Relaxed structures: FeTa2S6

In FeTa2S6, a fraction x of the Ta atoms was replaced by Nb. Every composition used one cell of 9 atoms with 2 of these sites, and the atoms and the lattice relaxed.

FeTa2S6 (Cm), relaxed in rVV10 (our DFT code):
{"group": "Cm", "cell": {"a": 5.663, "b": 9.803, "c": 6.378, "beta": 107.01}, "sites": [["Fe", "2a", 0.4996, 0.5, 0.9998], ["S", "2a", 0.2343, 0, 0.7502], ["S", "2a", 0.3982, 0, 0.2506], ["S", "4b", 0.2589, 0.3416, 0.7488], ["S", "4b", 0.4242, 0.3415, 0.25], ["Ta", "4b", 0.4999, 0.1667, 0.9994]]}

FeTa2S6 (Cm), relaxed in r2SCAN+D3(BJ) (our DFT code):
{"group": "Cm", "cell": {"a": 5.585, "b": 9.669, "c": 6.355, "beta": 106.85}, "sites": [["Fe", "2a", 0.4996, 0.5, 0.9998], ["S", "2a", 0.2347, 0, 0.7534], ["S", "2a", 0.3969, 0, 0.2473], ["S", "4b", 0.2601, 0.3418, 0.7521], ["S", "4b", 0.4235, 0.3418, 0.2468], ["Ta", "4b", 0.4999, 0.1667, 0.9994]]}

FeTa2S6 (Cm), relaxed in BEEF-vdW (VASP):
{"group": "Cm", "cell": {"a": 5.627, "b": 9.745, "c": 6.777, "beta": 105.96}, "sites": [["Fe", "2a", 0.4997, 0.5, 0.9997], ["S", "2a", 0.2393, 0, 0.767], ["S", "2a", 0.3934, 0, 0.233], ["S", "4b", 0.2643, 0.3417, 0.7664], ["S", "4b", 0.4188, 0.3416, 0.2327], ["Ta", "4b", 0.4998, 0.1667, 0.9996]]}

FeTa2S6 (Cm), relaxed in vdW-DF-cx (SIESTA):
{"group": "Cm", "cell": {"a": 5.556, "b": 9.617, "c": 6.287, "beta": 106.87}, "sites": [["Fe", "2a", 0.4996, 0.5, 0.9998], ["S", "2a", 0.2324, 0, 0.7468], ["S", "2a", 0.398, 0, 0.2542], ["S", "4b", 0.2585, 0.3421, 0.7452], ["S", "4b", 0.4257, 0.342, 0.2535], ["Ta", "4b", 0.4999, 0.1667, 0.9994]]}

FeTaNbS6 (P1), relaxed in rVV10 (our DFT code):
9
Lattice="2.8312 -4.9006 -0.0026 2.8311 4.9005 -0.0032 -1.8559 -0.0003 6.0953" pbc="T T T"
S 1.935 -3.354 1.524
S 1.784 0.006 1.529
S 1.945 3.349 1.524
S 2.916 -1.552 4.557
S -0.07 0.005 4.569
S 2.905 1.545 4.557
Nb 0.976 -1.634 6.089
Fe 3.805 -0.001 6.088
Ta 0.976 1.633 6.088

FeTaNbS6 (P1), relaxed in r2SCAN+D3(BJ) (our DFT code):
9
Lattice="2.7927 -4.8344 -0.0033 2.7926 4.8343 -0.0035 -1.8316 -0.0001 6.0733" pbc="T T T"
S 1.91 -3.313 1.5
S 1.757 0.007 1.504
S 1.921 3.306 1.5
S 2.878 -1.528 4.558
S -0.074 0.007 4.57
S 2.866 1.521 4.558
Nb 0.962 -1.611 6.067
Fe 3.752 0 6.066
Ta 0.962 1.611 6.066

FeTaNbS6 (P1), relaxed in BEEF-vdW (VASP):
9
Lattice="2.8116 -4.869 -0.0068 2.8115 4.8689 -0.005 -1.8486 0.0011 6.5074" pbc="T T T"
S 1.923 -3.333 1.513
S 1.776 0.004 1.515
S 1.931 3.328 1.514
S 2.887 -1.539 4.974
S -0.077 0.006 4.985
S 2.879 1.537 4.975
Nb 0.963 -1.622 6.499
Fe 3.773 0.001 6.494
Ta 0.963 1.624 6.499

FeTaNbS6 (P1), relaxed in vdW-DF-cx (SIESTA):
9
Lattice="2.7772 -4.8067 -0.0006 2.7771 4.8067 -0.0022 -1.8172 -0.001 6.0183" pbc="T T T"
S 1.9 -3.295 1.526
S 1.742 0.006 1.531
S 1.91 3.289 1.525
S 2.867 -1.518 4.481
S -0.07 0.005 4.493
S 2.857 1.51 4.481
Nb 0.961 -1.603 6.014
Fe 3.735 -0.001 6.014
Ta 0.961 1.601 6.013

FeNb2S6 (Cm), relaxed in BEEF-vdW (VASP):
{"group": "Cm", "cell": {"a": 5.618, "b": 9.729, "c": 6.751, "beta": 105.97}, "sites": [["Fe", "2a", 0.4997, 0.5, 0.9997], ["Nb", "4b", 0.4998, 0.1667, 0.9996], ["S", "2a", 0.2374, 0, 0.7658], ["S", "2a", 0.3919, 0, 0.2343], ["S", "4b", 0.2649, 0.3425, 0.7651], ["S", "4b", 0.4199, 0.3425, 0.234]]}

FeNb2S6 (Cm), relaxed in vdW-DF-cx (SIESTA):
{"group": "Cm", "cell": {"a": 5.552, "b": 9.609, "c": 6.286, "beta": 106.79}, "sites": [["Fe", "2a", 0.4996, 0.5, 0.9998], ["Nb", "4b", 0.5, 0.1666, 0.9994], ["S", "2a", 0.2308, 0, 0.7463], ["S", "2a", 0.3961, 0, 0.255], ["S", "4b", 0.2595, 0.343, 0.7445], ["S", "4b", 0.4264, 0.3429, 0.2541]]}
